Relaxed structures: P-6m2 MoP(10-11) on P6/mmm BaAg5(10-10)

4 cells of MoP(10-11) on 2 of BaAg5(10-10), with [11-2-3] along [0001]; the film is strained by +0.2% and −3.5% in the plane and +1.1% along its normal. The learned potential PET-MAD placed the film on the substrate, for up to three pairs of terminations. DFT then relaxed up to 6 Å on each side of the interface, with the rest of the substrate held and the rest of the film rigid, and the same atoms of each slab alone.

The interface (30 Ag, 6 Ba, 24 Mo and 24 P atoms), relaxed in r2SCAN+rVV10:
84
Lattice="4.5406 0 0 0 11.6499 0 0 0 40.32" pbc="T T F"
Ba 0.004 2.912 7.106
Ba 0.004 8.737 7.106
Ag 2.266 5.824 7.265
Ag 2.266 11.649 7.265
Ag 4.537 0.003 8.926
Ag 4.537 5.828 8.926
Ag 2.268 1.476 9.697
Ag 2.268 4.35 9.701
Ag 2.268 7.301 9.697
Ag 2.268 10.175 9.701
Ag 4.538 2.913 10.508
Ag 4.538 8.739 10.508
Ba 0 0 12.216
Ag 2.27 2.913 12.216
Ba 0 5.825 12.216
Ag 2.27 8.737 12.216
Ag 0 2.913 13.897
Ag 0 8.737 13.897
Ag 2.27 1.456 14.738
Ag 2.27 4.369 14.738
Ag 2.27 7.281 14.738
Ag 2.27 10.194 14.738
Ag 0 0 15.579
Ag 0 5.825 15.579
Ba 4.423 2.838 17.226
Ag 2.26 5.816 17.194
Ba 0.16 8.857 17.319
Ag 2.305 0.031 17.427
Ag 0.008 5.824 18.926
Ag 2.339 7.293 19.548
Ag 0.04 0.048 19.626
Ag 2.262 4.524 19.746
Ag 2.329 10.096 19.814
Ag 2.276 1.553 19.903
Ag 4.522 3.177 20.238
Ag 0.089 8.597 20.559
P 2.328 0.99 22.443
Mo 3.423 4.724 22.438
P 0.025 6.798 22.442
Mo 2.287 7.635 22.39
Mo 0.052 1.701 22.481
P 1.171 3.897 22.482
P 3.329 9.813 22.486
Mo 1.056 10.618 22.46
Mo 2.307 2.65 24.416
Mo 1.173 5.571 24.414
Mo 0.018 8.483 24.403
Mo 3.397 11.404 24.446
P 2.291 7.674 24.744
P 0.03 1.843 24.798
P 3.441 4.754 24.77
P 1.134 10.58 24.792
Mo 3.406 6.411 26.547
Mo 2.272 9.314 26.548
Mo 1.133 0.583 26.562
Mo 0.002 3.499 26.558
P 2.277 2.683 26.859
P 1.142 5.598 26.852
P 0.009 8.503 26.851
P 3.407 11.416 26.873
Mo 3.39 1.422 28.649
Mo 2.255 4.334 28.649
Mo 1.119 7.247 28.649
Mo 4.525 10.159 28.649
P 1.125 0.601 29.001
P 4.53 3.514 29.001
P 3.395 6.426 29.001
P 2.26 9.338 29.001
Mo 1.113 2.258 30.758
Mo 4.518 5.171 30.758
Mo 3.383 8.083 30.758
Mo 2.248 10.996 30.758
P 3.406 1.441 31.108
P 2.271 4.354 31.108
P 1.136 7.266 31.108
P 0.001 10.179 31.108
Mo 0.053 0.21 32.761
Mo 3.458 3.123 32.761
Mo 2.323 6.035 32.761
Mo 1.188 8.948 32.761
P 1.164 2.31 33.283
P 0.029 5.222 33.283
P 3.434 8.135 33.283
P 2.299 11.047 33.283

The strained slab of P-6m2 MoP(10-11) alone (24 Mo and 24 P atoms), relaxed in r2SCAN+rVV10:
48
Lattice="4.5406 0 0 0 11.6499 0 0 0 24" pbc="T T F"
P 2.319 1.024 6.529
P 1.184 3.936 6.529
P 0.049 6.848 6.529
P 3.454 9.761 6.529
Mo 0.044 1.821 6.628
Mo 3.449 4.734 6.628
Mo 2.314 7.646 6.628
Mo 1.179 10.559 6.628
Mo 2.35 2.678 8.573
Mo 1.215 5.591 8.573
Mo 0.08 8.503 8.573
Mo 3.485 11.416 8.573
P 0.074 1.862 8.916
P 3.48 4.775 8.916
P 2.345 7.687 8.916
P 1.209 10.6 8.916
Mo 1.195 0.603 10.702
Mo 0.06 3.516 10.702
Mo 3.465 6.428 10.702
Mo 2.33 9.341 10.702
P 2.335 2.701 11.001
P 1.2 5.613 11.001
P 0.065 8.526 11.001
P 3.47 11.438 11.001
Mo 3.458 1.444 12.794
Mo 2.322 4.356 12.794
Mo 1.187 7.269 12.794
Mo 0.052 10.181 12.794
P 1.193 0.623 13.145
P 0.058 3.535 13.145
P 3.463 6.448 13.145
P 2.328 9.36 13.145
Mo 1.18 2.28 14.903
Mo 0.045 5.193 14.903
Mo 3.451 8.105 14.903
Mo 2.316 11.018 14.903
P 3.474 1.463 15.253
P 2.339 4.376 15.253
P 1.204 7.288 15.253
P 0.069 10.201 15.253
Mo 0.12 0.232 16.906
Mo 3.526 3.145 16.906
Mo 2.391 6.057 16.906
Mo 1.256 8.97 16.906
P 1.232 2.332 17.428
P 0.097 5.244 17.428
P 3.502 8.157 17.428
P 2.367 11.069 17.428

The interface (30 Ag, 6 Ba, 24 Mo and 24 P atoms), relaxed in r2SCAN+rVV10:
84
Lattice="4.5406 0 0 0 11.6499 0 0 0 40.32" pbc="T T F"
Ag 4.536 0.002 6.872
Ag 4.536 5.827 6.872
Ag 2.267 1.421 7.62
Ag 2.267 4.408 7.62
Ag 2.267 7.246 7.62
Ag 2.267 10.233 7.62
Ag 4.536 2.915 8.217
Ag 4.536 8.74 8.217
Ba 4.534 0 10.061
Ag 2.269 2.914 10.055
Ba 4.534 5.824 10.061
Ag 2.269 8.739 10.055
Ag 0 2.913 11.726
Ag 0 8.737 11.726
Ag 2.27 1.456 12.566
Ag 2.27 4.369 12.566
Ag 2.27 7.281 12.566
Ag 2.27 10.194 12.566
Ag 0 0 13.407
Ag 0 5.825 13.407
Ag 2.27 0 15.089
Ba 0 2.913 15.089
Ag 2.27 5.825 15.089
Ba 0 8.737 15.089
Ag 4.506 5.852 16.741
Ag 0.024 11.631 16.732
Ag 2.179 4.358 17.548
Ag 2.293 1.452 17.572
Ag 2.233 7.298 17.643
Ag 2.365 10.121 17.61
Ag 4.474 2.878 18.374
Ag 0.055 8.695 18.598
Ba 4.056 5.724 20.047
Ba 0.57 11.621 20.007
Ag 2.113 3.043 20.128
Ag 2.446 8.76 20.432
P 2.327 6.912 22.568
Mo 0.053 7.798 22.639
P 0.083 1.121 22.731
Mo 2.352 1.895 22.697
P 3.563 3.975 22.657
Mo 1.298 4.755 22.674
P 1.216 9.881 22.65
Mo 3.473 10.657 22.709
Mo 3.556 5.679 24.632
Mo 2.385 8.569 24.635
Mo 0.118 2.753 24.668
Mo 1.229 11.507 24.673
P 2.38 1.944 25.021
P 1.271 4.858 24.983
P 0.117 7.775 24.961
P 3.487 10.668 25.015
Mo 3.506 0.683 26.786
Mo 2.369 3.603 26.784
Mo 1.246 6.513 26.769
Mo 0.103 9.416 26.775
P 0.104 2.785 27.095
P 3.522 5.699 27.071
P 2.382 8.606 27.077
P 1.239 11.517 27.097
Mo 1.225 1.524 28.874
Mo 0.09 4.436 28.874
Mo 3.495 7.349 28.874
Mo 2.36 10.261 28.874
P 3.501 0.703 29.225
P 2.365 3.616 29.225
P 1.23 6.528 29.225
P 0.095 9.441 29.225
Mo 3.488 2.361 30.983
Mo 2.353 5.273 30.983
Mo 1.218 8.185 30.983
Mo 0.083 11.098 30.983
P 1.241 1.544 31.333
P 0.106 4.456 31.333
P 3.512 7.369 31.333
P 2.377 10.281 31.333
Mo 2.428 0.312 32.986
Mo 1.293 3.225 32.986
Mo 0.158 6.137 32.986
Mo 3.563 9.05 32.986
P 3.54 2.412 33.508
P 2.404 5.324 33.508
P 1.269 8.237 33.508
P 0.134 11.149 33.508
